Relaxed crystal structures

Zr3CoN (Cmcm), relaxed in r2SCAN:
{"group": "Cmcm", "cell": {"a": 3.289, "b": 11.207, "c": 8.778}, "sites": [["Zr", "4c", 0, 0.0646, 0.25], ["Zr", "8f", 0, 0.3678, 0.0634], ["Co", "4c", 0, 0.7479, 0.25], ["N", "4a", 0, 0, 0]]}
